Relaxed structures from a DFT study of Cu on Rh's site at the 1/2⟨110⟩ 60° dislocation in Rh (Fm-3m)

They can include metastable forms and reference structures, such as a clean host or a free molecule. Learned potentials proposed many of the starting structures, and made any amorphous part.

The defect in the dipole's cell (CuRh629), relaxed in PBEsol with the first 420 atoms held:
630
Lattice="40.6923 0 -0.6684 1.2043 26.2167 0.6924 0 0 8.0214" pbc="T T T"
Rh 39.639 9.877 -0.299
Rh 25.884 3.016 -0.175
Rh 21.156 3.115 -0.21
Rh 22.783 5.244 -0.15
Rh 38.204 7.618 -0.202
Rh 35.098 9.699 -0.171
Rh 36.579 11.949 -0.233
Rh 33.828 0.95 -0.06
Rh 30.61 3.037 -0.112
Rh 35.337 3.162 -0.056
Rh 27.461 5.187 -0.125
Rh 32.133 5.243 -0.098
Rh 36.815 5.379 -0.078
Rh 24.398 7.395 -0.107
Rh 29.011 7.377 -0.102
Rh 19.806 7.525 -0.113
Rh 33.62 7.463 -0.122
Rh 38.6 1.124 0.007
Rh 40.088 3.338 0.003
Rh 2.021 7.829 0.24
Rh 0.868 5.543 0.703
Rh 36.815 22.917 0.705
Rh 38.303 25.131 0.701
Rh 2.701 1.299 0.774
Rh 40.088 20.876 0.786
Rh 41.566 23.092 0.764
Rh 7.524 1.367 0.937
Rh 4.237 3.482 0.891
Rh 40.325 14.306 0.942
Rh 38.699 18.637 0.91
Rh 17.13 1.117 1.041
Rh 12.33 1.321 1.006
Rh 9.119 3.534 1.036
Rh 40.47 7.722 1.049
Rh 38.845 12.043 1.031
Rh 37.264 16.377 1.008
Rh 23.523 3.05 1.142
Rh 18.78 3.206 1.115
Rh 13.991 3.427 1.091
Rh 5.761 5.64 1.101
Rh 37.373 9.78 1.11
Rh 35.793 14.118 1.095
Rh 31.446 0.884 1.229
Rh 28.246 3.013 1.191
Rh 25.124 5.201 1.198
Rh 29.797 5.202 1.227
Rh 20.435 5.313 1.179
Rh 34.471 5.305 1.249
Rh 15.682 5.508 1.171
Rh 10.679 5.668 1.161
Rh 22.096 7.448 1.227
Rh 26.704 7.371 1.234
Rh 31.317 7.41 1.23
Rh 35.918 7.533 1.186
Rh 17.535 7.624 1.223
Rh 13.092 7.872 1.235
Rh 32.817 9.634 1.207
Rh 34.31 11.87 1.167
Rh 36.211 1.033 1.312
Rh 32.972 3.09 1.255
Rh 37.709 3.246 1.306
Rh 39.172 5.462 1.281
Rh 8.712 7.89 1.279
Rh 14.644 9.988 1.295
Rh 10.167 10.113 1.344
Rh 16.198 12.118 1.341
Rh 4.257 7.856 1.431
Rh 5.706 10.07 1.444
Rh 7.198 12.293 1.428
Rh 11.697 12.292 1.371
Rh 13.247 14.443 1.402
Rh 8.709 14.504 1.432
Rh 2.382 25.305 1.436
Rh 2.685 12.212 1.54
Rh 4.172 14.444 1.496
Rh 1.112 16.556 1.548
Rh 5.676 16.668 1.478
Rh 10.244 16.691 1.451
Rh 2.59 18.792 1.498
Rh 7.199 18.879 1.478
Rh 11.812 18.861 1.483
Rh 4.077 21.012 1.474
Rh 13.427 21.012 1.526
Rh 8.749 21.069 1.501
Rh 5.6 23.218 1.488
Rh 7.151 25.407 1.544
Rh 1.209 9.975 1.613
Rh 15.054 23.141 1.586
Rh 10.326 23.24 1.551
Rh 11.919 25.398 1.622
Rh 16.687 25.248 1.658
Rh 35.906 25.035 1.999
Rh 0.304 1.219 2.051
Rh 1.797 3.434 2.077
Rh 37.731 20.793 2.1
Rh 39.194 23.009 2.075
Rh 40.692 25.222 2.07
Rh 5.11 1.342 2.204
Rh 40.986 18.722 2.196
Rh 9.931 1.367 2.315
Rh 6.673 3.512 2.323
Rh 3.327 5.594 2.303
Rh 41.111 12.137 2.288
Rh 39.531 16.474 2.272
Rh 36.434 18.532 2.334
Rh 14.732 1.227 2.363
Rh 16.392 3.313 2.441
Rh 11.568 3.517 2.406
Rh 39.639 9.877 2.374
Rh 36.579 11.949 2.441
Rh 38.059 14.212 2.351
Rh 25.884 3.016 2.499
Rh 21.156 3.115 2.464
Rh 22.783 5.244 2.524
Rh 27.461 5.187 2.549
Rh 18.073 5.403 2.511
Rh 13.223 5.612 2.504
Rh 8.193 5.663 2.482
Rh 38.204 7.618 2.472
Rh 35.098 9.699 2.502
Rh 33.828 0.95 2.613
Rh 30.61 3.037 2.562
Rh 35.337 3.162 2.617
Rh 32.133 5.243 2.576
Rh 36.815 5.379 2.596
Rh 24.398 7.395 2.567
Rh 29.011 7.377 2.572
Rh 19.806 7.525 2.561
Rh 33.62 7.463 2.552
Rh 15.296 7.746 2.563
Rh 10.905 7.923 2.589
Rh 16.886 9.868 2.619
Rh 38.6 1.124 2.681
Rh 40.088 3.338 2.677
Rh 6.492 7.859 2.666
Rh 7.936 10.096 2.723
Rh 12.404 10.082 2.652
Rh 13.949 12.223 2.691
Rh 9.446 12.31 2.731
Rh 4.946 12.263 2.812
Rh 6.442 14.485 2.795
Rh 10.978 14.492 2.751
Rh 3.393 16.621 2.843
Rh 7.96 16.694 2.798
Rh 12.528 16.655 2.783
Rh 4.893 18.845 2.82
Rh 14.114 18.809 2.823
Rh 9.506 18.885 2.816
Rh 1.739 20.95 2.801
Rh 6.413 21.054 2.822
Rh 3.238 23.165 2.794
Rh 4.764 25.371 2.82
Rh 2.021 7.829 2.913
Rh 3.464 10.04 2.855
Rh 1.901 14.385 2.884
Rh 11.086 21.055 2.852
Rh 7.963 23.243 2.859
Rh 12.687 23.206 2.908
Rh 9.538 25.418 2.928
Rh 14.3 25.339 2.979
Rh 2.701 1.299 3.447
Rh 0.868 5.543 3.376
Rh 36.815 22.917 3.379
Rh 41.566 23.092 3.438
Rh 38.303 25.131 3.375
Rh 40.088 20.876 3.459
Rh 7.524 1.367 3.611
Rh 4.237 3.482 3.565
Rh 40.325 14.306 3.616
Rh 38.699 18.637 3.584
Rh 17.13 1.117 3.714
Rh 12.33 1.321 3.679
Rh 9.119 3.534 3.71
Rh 40.47 7.722 3.722
Rh 38.845 12.043 3.705
Rh 37.264 16.377 3.682
Rh 23.523 3.05 3.816
Rh 18.78 3.206 3.788
Rh 13.991 3.427 3.765
Rh 15.682 5.508 3.845
Rh 5.761 5.64 3.775
Rh 10.679 5.668 3.835
Rh 37.373 9.78 3.784
Rh 34.31 11.87 3.84
Rh 35.793 14.118 3.769
Rh 31.446 0.884 3.903
Rh 28.247 3.013 3.864
Rh 32.972 3.09 3.929
Rh 25.124 5.201 3.871
Rh 29.797 5.202 3.901
Rh 20.435 5.313 3.852
Rh 34.471 5.305 3.923
Rh 22.096 7.448 3.901
Rh 26.704 7.371 3.908
Rh 31.317 7.41 3.904
Rh 35.918 7.533 3.86
Rh 17.535 7.624 3.897
Rh 13.092 7.872 3.909
Rh 32.817 9.634 3.881
Rh 36.211 1.033 3.985
Rh 37.709 3.246 3.98
Rh 39.172 5.462 3.955
Rh 8.712 7.89 3.953
Rh 14.644 9.988 3.969
Rh 10.167 10.113 4.018
Rh 16.198 12.118 4.015
Rh 11.697 12.292 4.044
Rh 4.257 7.856 4.105
Rh 5.706 10.07 4.117
Rh 7.198 12.293 4.102
Rh 13.247 14.443 4.076
Rh 8.709 14.504 4.106
Rh 10.244 16.691 4.125
Rh 4.077 21.012 4.148
Rh 2.382 25.305 4.11
Rh 2.685 12.212 4.213
Rh 4.172 14.444 4.17
Rh 1.112 16.556 4.222
Rh 5.676 16.668 4.152
Rh 2.59 18.792 4.172
Rh 7.199 18.879 4.152
Rh 11.812 18.861 4.156
Rh 13.427 21.012 4.2
Rh 8.749 21.069 4.175
Rh 5.6 23.218 4.161
Rh 10.326 23.24 4.225
Rh 7.151 25.407 4.217
Rh 1.209 9.975 4.286
Rh 15.054 23.141 4.26
Rh 16.687 25.248 4.332
Rh 11.919 25.398 4.295
Rh 0.304 1.219 4.725
Rh 39.194 23.009 4.749
Rh 35.906 25.035 4.672
Rh 40.692 25.222 4.744
Rh 1.797 3.434 4.751
Rh 37.731 20.793 4.774
Rh 5.11 1.342 4.877
Rh 39.531 16.474 4.946
Rh 40.986 18.722 4.87
Rh 14.732 1.227 5.036
Rh 9.931 1.367 4.989
Rh 6.672 3.512 4.996
Rh 3.327 5.594 4.977
Rh 39.639 9.877 5.048
Rh 41.111 12.137 4.962
Rh 38.059 14.212 5.025
Rh 36.434 18.532 5.008
Rh 21.156 3.115 5.138
Rh 16.392 3.313 5.115
Rh 11.568 3.517 5.079
Rh 38.204 7.618 5.146
Rh 36.579 11.949 5.114
Rh 25.884 3.016 5.173
Rh 30.61 3.037 5.236
Rh 22.783 5.244 5.198
Rh 27.461 5.187 5.223
Rh 32.133 5.243 5.25
Rh 18.073 5.403 5.184
Rh 13.223 5.612 5.177
Rh 8.193 5.663 5.156
Rh 24.398 7.395 5.241
Rh 29.011 7.377 5.246
Rh 19.806 7.525 5.234
Rh 33.62 7.463 5.226
Rh 15.296 7.746 5.237
Rh 35.098 9.699 5.176
Rh 33.828 0.95 5.287
Rh 35.337 3.162 5.291
Rh 40.088 3.338 5.35
Rh 36.815 5.379 5.27
Rh 6.492 7.859 5.34
Rh 10.905 7.923 5.263
Rh 16.886 9.868 5.293
Rh 12.404 10.082 5.325
Rh 38.6 1.124 5.354
Rh 7.936 10.096 5.397
Rh 13.949 12.223 5.365
Rh 9.446 12.31 5.404
Rh 10.978 14.492 5.425
Rh 3.464 10.04 5.529
Rh 4.946 12.263 5.486
Rh 6.442 14.485 5.469
Rh 3.393 16.621 5.517
Rh 7.96 16.694 5.472
Rh 12.528 16.655 5.456
Rh 4.893 18.845 5.494
Rh 14.114 18.809 5.497
Rh 9.506 18.885 5.49
Rh 1.739 20.95 5.475
Rh 6.413 21.054 5.496
Rh 11.086 21.055 5.526
Rh 3.238 23.165 5.468
Rh 7.963 23.243 5.533
Rh 4.764 25.371 5.494
Rh 2.021 7.829 5.587
Rh 1.901 14.385 5.557
Rh 12.687 23.206 5.582
Rh 9.538 25.418 5.602
Rh 14.3 25.339 5.653
Rh 0.868 5.543 6.05
Rh 38.303 25.131 6.049
Rh 2.701 1.299 6.121
Rh 40.088 20.876 6.133
Rh 36.815 22.917 6.052
Rh 41.566 23.092 6.112
Rh 4.237 3.482 6.239
Rh 7.524 1.367 6.284
Rh 40.325 14.306 6.29
Rh 38.699 18.637 6.258
Rh 17.13 1.117 6.388
Rh 12.33 1.321 6.353
Rh 13.991 3.427 6.438
Rh 9.119 3.534 6.383
Rh 5.761 5.64 6.449
Rh 40.47 7.722 6.396
Rh 38.845 12.043 6.378
Rh 35.793 14.118 6.442
Rh 37.264 16.377 6.356
Rh 23.523 3.05 6.489
Rh 28.247 3.013 6.538
Rh 18.78 3.206 6.462
Rh 25.124 5.201 6.545
Rh 20.435 5.313 6.526
Rh 15.682 5.508 6.518
Rh 10.679 5.668 6.509
Rh 35.918 7.533 6.533
Rh 37.373 9.78 6.457
Rh 34.31 11.87 6.514
Rh 31.446 0.884 6.576
Rh 32.972 3.09 6.603
Rh 29.797 5.202 6.575
Rh 34.471 5.305 6.596
Rh 39.172 5.462 6.629
Rh 22.096 7.448 6.574
Rh 26.704 7.371 6.581
Rh 31.317 7.41 6.577
Rh 17.535 7.624 6.571
Rh 8.712 7.89 6.627
Rh 13.092 7.872 6.583
Rh 32.817 9.634 6.554
Rh 14.644 9.988 6.643
Rh 36.211 1.033 6.659
Rh 37.709 3.246 6.654
Rh 10.167 10.113 6.691
Rh 16.198 12.118 6.689
Rh 11.697 12.292 6.718
Rh 4.257 7.856 6.778
Rh 5.706 10.071 6.791
Rh 7.198 12.293 6.775
Rh 4.172 14.444 6.843
Rh 13.247 14.443 6.75
Rh 8.709 14.504 6.78
Rh 5.676 16.668 6.826
Rh 10.244 16.691 6.799
Rh 2.59 18.792 6.846
Rh 7.199 18.879 6.826
Rh 11.812 18.861 6.83
Rh 4.077 21.012 6.821
Rh 8.749 21.069 6.848
Rh 5.6 23.218 6.835
Rh 2.382 25.305 6.784
Rh 2.685 12.212 6.887
Rh 1.112 16.556 6.895
Rh 13.427 21.012 6.874
Rh 15.054 23.141 6.934
Rh 10.326 23.24 6.898
Rh 7.151 25.407 6.891
Rh 1.209 9.975 6.96
Rh 16.687 25.248 7.006
Rh 11.919 25.398 6.969
Rh 35.906 25.035 7.346
Rh 0.304 1.219 7.398
Rh 1.797 3.434 7.424
Rh 37.731 20.793 7.447
Rh 39.194 23.009 7.422
Rh 40.692 25.222 7.417
Rh 40.986 18.722 7.544
Rh 5.11 1.342 7.551
Rh 41.111 12.137 7.635
Rh 39.531 16.474 7.62
Rh 14.732 1.227 7.71
Rh 9.931 1.367 7.662
Rh 6.672 3.512 7.67
Rh 3.327 5.594 7.651
Rh 38.059 14.212 7.698
Rh 36.434 18.532 7.681
Rh 16.392 3.313 7.788
Rh 11.568 3.517 7.753
Rh 8.193 5.663 7.829
Rh 18.073 5.403 7.858
Rh 13.223 5.612 7.851
Rh 15.296 7.746 7.911
Rh 10.905 7.924 7.936
Rh 6.492 7.859 8.014
Rh 16.886 9.868 7.967
Rh 12.404 10.082 7.999
Rh 13.949 12.223 8.038
Rh 7.936 10.096 8.07
Rh 9.446 12.31 8.078
Rh 6.442 14.485 8.143
Rh 10.978 14.492 8.1
Rh 7.96 16.694 8.146
Rh 12.528 16.655 8.131
Rh 1.739 20.95 8.149
Rh 3.238 23.165 8.142
Rh 3.464 10.04 8.202
Rh 4.946 12.263 8.16
Rh 1.901 14.385 8.232
Rh 3.393 16.621 8.191
Rh 4.893 18.845 8.168
Rh 14.114 18.809 8.171
Rh 9.506 18.885 8.164
Rh 6.413 21.054 8.171
Rh 11.086 21.055 8.2
Rh 7.963 23.243 8.207
Rh 4.764 25.371 8.168
Rh 12.687 23.206 8.256
Rh 14.3 25.339 8.327
Rh 9.538 25.418 8.276
Rh 19.523 1.009 -0.281
Rh 29.058 0.847 -0.167
Rh 24.29 0.857 -0.243
Rh 33.526 14.043 -0.163
Rh 25.966 9.563 -0.076
Rh 30.535 9.587 -0.102
Rh 21.405 9.667 -0.067
Rh 27.503 11.746 -0.057
Rh 32.039 11.811 -0.119
Rh 29.013 13.962 -0.052
Rh 22.963 11.807 -0.025
Rh 24.515 13.958 0.007
Rh 26.035 16.141 0.029
Rh 23.165 18.382 0.139
Rh 27.47 18.368 0.09
Rh 25.523 20.571 0.224
Rh 30.444 20.614 0.283
Rh 27.087 22.717 0.346
Rh 22.219 22.826 0.289
Rh 23.879 24.931 0.376
Rh 28.683 24.885 0.443
Rh 31.971 22.772 0.49
Rh 33.508 24.955 0.604
Rh 35.34 20.711 0.676
Rh 26.671 0.836 1.124
Rh 21.91 0.915 1.074
Rh 34.185 18.426 1.139
Rh 31.265 13.992 1.238
Rh 32.743 16.216 1.196
Rh 23.683 9.598 1.267
Rh 28.251 9.561 1.253
Rh 19.139 9.758 1.275
Rh 25.233 11.756 1.298
Rh 29.769 11.77 1.255
Rh 20.7 11.896 1.321
Rh 26.766 13.943 1.316
Rh 28.269 16.161 1.327
Rh 22.264 14.031 1.36
Rh 17.768 14.256 1.384
Rh 23.813 16.169 1.398
Rh 19.333 16.39 1.431
Rh 14.809 16.591 1.443
Rh 29.706 18.393 1.379
Rh 25.31 18.318 1.494
Rh 20.939 18.511 1.478
Rh 16.414 18.732 1.49
Rh 18.135 20.852 1.542
Rh 22.975 20.639 1.553
Rh 28.003 20.588 1.575
Rh 24.641 22.727 1.649
Rh 19.818 22.943 1.611
Rh 29.532 22.739 1.733
Rh 26.277 24.884 1.74
Rh 21.478 25.029 1.69
Rh 32.877 20.658 1.754
Rh 31.098 24.911 1.85
Rh 34.41 22.819 1.975
Rh 24.289 0.856 2.431
Rh 19.524 1.008 2.393
Rh 35 16.281 2.439
Rh 29.058 0.847 2.507
Rh 33.526 14.043 2.511
Rh 25.967 9.563 2.598
Rh 30.534 9.588 2.572
Rh 21.405 9.666 2.607
Rh 22.964 11.81 2.648
Rh 27.499 11.759 2.617
Rh 32.039 11.811 2.554
Rh 29.014 13.963 2.622
Rh 30.502 16.183 2.607
Rh 31.933 18.399 2.628
Rh 18.446 12.002 2.667
Rh 24.515 13.956 2.681
Rh 20.016 14.14 2.711
Rh 15.513 14.362 2.731
Rh 26.05 16.125 2.706
Rh 21.573 16.268 2.758
Rh 17.079 16.502 2.776
Rh 23.125 18.383 2.82
Rh 27.504 18.356 2.773
Rh 18.705 18.634 2.828
Rh 25.521 20.579 2.909
Rh 20.526 20.747 2.882
Rh 15.776 20.942 2.872
Rh 17.43 23.05 2.936
Rh 30.439 20.612 2.955
Rh 27.087 22.716 3.02
Rh 22.217 22.827 2.963
Rh 23.882 24.925 3.049
Rh 19.08 25.14 3.01
Rh 28.683 24.886 3.117
Rh 31.969 22.769 3.164
Rh 35.341 20.711 3.35
Rh 33.507 24.954 3.278
Rh 21.911 0.915 3.747
Rh 26.671 0.836 3.797
Rh 34.185 18.427 3.811
Rh 23.683 9.598 3.941
Rh 28.251 9.562 3.925
Rh 19.139 9.758 3.949
Rh 29.769 11.77 3.928
Rh 31.265 13.992 3.913
Rh 32.743 16.216 3.869
Rh 25.233 11.756 3.973
Rh 20.7 11.895 3.994
Rh 26.766 13.939 3.995
Rh 22.264 14.031 4.035
Rh 28.273 16.159 4.004
Rh 17.767 14.257 4.058
Rh 23.813 16.168 4.077
Rh 19.333 16.39 4.107
Rh 14.809 16.591 4.116
Rh 25.317 18.301 4.109
Rh 29.705 18.397 4.074
Rh 20.941 18.515 4.176
Rh 16.414 18.732 4.163
Rh 22.973 20.641 4.223
Rh 18.137 20.853 4.214
Rh 27.997 20.585 4.25
Rh 24.644 22.727 4.327
Rh 19.818 22.943 4.285
Rh 32.882 20.661 4.429
Rh 29.529 22.737 4.406
Rh 26.276 24.883 4.414
Rh 21.478 25.028 4.364
Rh 31.096 24.91 4.524
Rh 34.412 22.82 4.649
Rh 24.29 0.856 5.104
Rh 19.523 1.009 5.067
Rh 35 16.281 5.112
Rh 29.056 0.846 5.181
Rh 30.534 9.587 5.245
Rh 32.039 11.811 5.228
Rh 33.525 14.043 5.185
Rh 25.966 9.563 5.272
Rh 21.405 9.667 5.282
Rh 27.502 11.747 5.292
Rh 22.964 11.808 5.32
Rh 18.447 12.004 5.341
Rh 29.013 13.961 5.298
Rh 30.501 16.183 5.283
Rh 31.947 18.399 5.298
Rh 24.515 13.957 5.354
Rh 20.016 14.142 5.383
Rh 15.512 14.361 5.404
Rh 26.042 16.134 5.382
Rh 21.58 16.273 5.433
Rh 17.078 16.501 5.45
Rh 23.175 18.385 5.502
Rh 27.467 18.37 5.468
Rh 18.688 18.634 5.503
Rh 15.776 20.942 5.546
Rh 25.484 20.553 5.586
Rh 30.444 20.614 5.629
Rh 20.523 20.75 5.556
Rh 22.219 22.827 5.637
Rh 17.43 23.05 5.61
Rh 27.076 22.71 5.695
Rh 23.879 24.931 5.724
Rh 19.08 25.14 5.684
Rh 31.97 22.771 5.838
Rh 28.679 24.882 5.791
Rh 35.342 20.711 6.024
Rh 33.508 24.955 5.951
Rh 21.911 0.915 6.421
Rh 26.671 0.836 6.471
Rh 32.743 16.215 6.544
Rh 34.186 18.426 6.487
Rh 23.683 9.598 6.614
Rh 28.251 9.559 6.599
Rh 19.139 9.758 6.622
Rh 25.233 11.761 6.647
Rh 29.769 11.77 6.602
Rh 31.265 13.992 6.586
Rh 20.703 11.903 6.669
Rh 26.765 13.94 6.668
Rh 22.263 14.028 6.708
Rh 17.768 14.257 6.732
Rh 23.815 16.15 6.746
Rh 28.264 16.162 6.677
Rh 29.703 18.399 6.738
Rh 19.337 16.393 6.78
Rh 14.808 16.59 6.79
Cu 25.315 18.325 6.821
Rh 20.947 18.516 6.836
Rh 16.411 18.732 6.837
Rh 22.981 20.633 6.901
Rh 28.007 20.588 6.924
Rh 18.137 20.853 6.889
Rh 24.64 22.725 6.999
Rh 19.818 22.944 6.959
Rh 21.479 25.028 7.038
Rh 32.882 20.661 7.102
Rh 29.533 22.739 7.08
Rh 26.275 24.884 7.088
Rh 31.098 24.911 7.197
Rh 34.413 22.82 7.323
Rh 35.001 16.28 7.786
Rh 18.447 12.003 8.014
Rh 30.5 16.184 7.954
Rh 31.947 18.398 7.97
Rh 20.016 14.142 8.058
Rh 15.512 14.361 8.078
Rh 21.58 16.272 8.102
Rh 17.079 16.501 8.123
Rh 18.689 18.634 8.174
Rh 20.524 20.749 8.23
Rh 15.776 20.942 8.22
Rh 17.431 23.05 8.284
Rh 19.08 25.14 8.358
